Relaxed crystal structures

NiBO3 (R-3), relaxed in r2SCAN:
{"group": "R-3", "cell": {"a": 4.503, "c": 14.065}, "sites": [["Ni", "3a", 0, 0, 0], ["Ni", "3b", 0, 0, 0.5], ["B", "6c", 0, 0, 0.2433], ["O", "18f", 0.2984, -0.0128, 0.2461]]}

NiVO3 (P-1), relaxed in r2SCAN:
{"group": "P-1", "cell": {"a": 5.36, "b": 5.346, "c": 5.48, "alpha": 53.54, "beta": 54.91, "gamma": 54.97}, "sites": [["Ni", "2i", 0.3505, 0.3505, 0.3479], ["V", "2i", 0.1625, 0.1381, 0.1417], ["O", "2i", 0.5641, 0.9378, 0.2379], ["O", "2i", 0.2309, 0.5538, 0.9559], ["O", "2i", 0.9424, 0.2253, 0.5726]]}

NiBO3 (Cmcm), relaxed in r2SCAN:
{"group": "Cmcm", "cell": {"a": 3.006, "b": 8.209, "c": 6.982}, "sites": [["Ni", "4a", 0, 0, 0], ["B", "4c", 0, 0.7195, 0.25], ["O", "4c", 0, 0.8852, 0.25], ["O", "8f", 0, 0.6353, 0.0791]]}

NiVO3 (Cmcm), relaxed in r2SCAN:
{"group": "Cmcm", "cell": {"a": 5.327, "b": 9.626, "c": 5.262}, "sites": [["Ni", "4c", 0, 0.0568, 0.25], ["V", "4c", 0, 0.4245, 0.25], ["O", "4c", 0, 0.2544, 0.25], ["O", "8e", 0.267, 0, 0]]}

NiSiO3 (P21/c), relaxed in r2SCAN:
{"group": "P2_1/c", "cell": {"a": 9.559, "b": 8.76, "c": 5.149, "beta": 108.25}, "sites": [["Ni", "4e", 0.2529, 0.6567, 0.217], ["Ni", "4e", 0.2562, 0.0101, 0.2087], ["Si", "4e", 0.043, 0.3421, 0.2959], ["Si", "4e", 0.5563, 0.837, 0.2338], ["O", "4e", 0.8642, 0.3419, 0.186], ["O", "4e", 0.1222, 0.5042, 0.3218], ["O", "4e", 0.104, 0.2795, 0.6141], ["O", "4e", 0.3766, 0.8381, 0.1262], ["O", "4e", 0.6341, 0.9856, 0.3931], ["O", "4e", 0.608, 0.693, 0.4567]]}

NiTiO3 (Imm2), relaxed in r2SCAN:
{"group": "Imm2", "cell": {"a": 2.941, "b": 3.906, "c": 9.058}, "sites": [["Ti", "2a", 0, 0, 0.36], ["Ni", "2a", 0, 0, 0.6672], ["O", "2b", 0, 0.5, 0.0028], ["O", "2b", 0, 0.5, 0.326], ["O", "2b", 0, 0.5, 0.7129]]}

NiTiO3 (C2/m), relaxed in r2SCAN:
{"group": "C2/m", "cell": {"a": 12.572, "b": 3.139, "c": 5.79, "beta": 103}, "sites": [["Ti", "4i", 0.0885, 0, 0.796], ["Ni", "4i", 0.3376, 0, 0.6726], ["O", "4i", 0.1581, 0, 0.0965], ["O", "4i", 0.4929, 0, 0.2535], ["O", "4i", 0.8273, 0, 0.4236]]}

NiTiO3 (R-3), relaxed in r2SCAN:
{"group": "R-3", "cell": {"a": 5.025, "c": 13.726}, "sites": [["Ni", "6c", 0, 0, 0.1506], ["Ti", "6c", 0, 0, 0.3566], ["O", "18f", 0.0142, 0.3144, 0.2528]]}

NiBO3 (R-3), relaxed in r2SCAN+U:
{"group": "R-3", "cell": {"a": 4.521, "c": 14.157}, "sites": [["Ni", "3a", 0, 0, 0], ["Ni", "3b", 0, 0, 0.5], ["B", "6c", 0, 0, 0.2426], ["O", "18f", 0.2963, -0.0141, 0.2457]]}

AcNiO3 (Pm-3m), relaxed in r2SCAN:
{"group": "Pm-3m", "cell": {"a": 3.893}, "sites": [["Ac", "1a", 0, 0, 0], ["Ni", "1b", 0.5, 0.5, 0.5], ["O", "3c", 0, 0.5, 0.5]]}
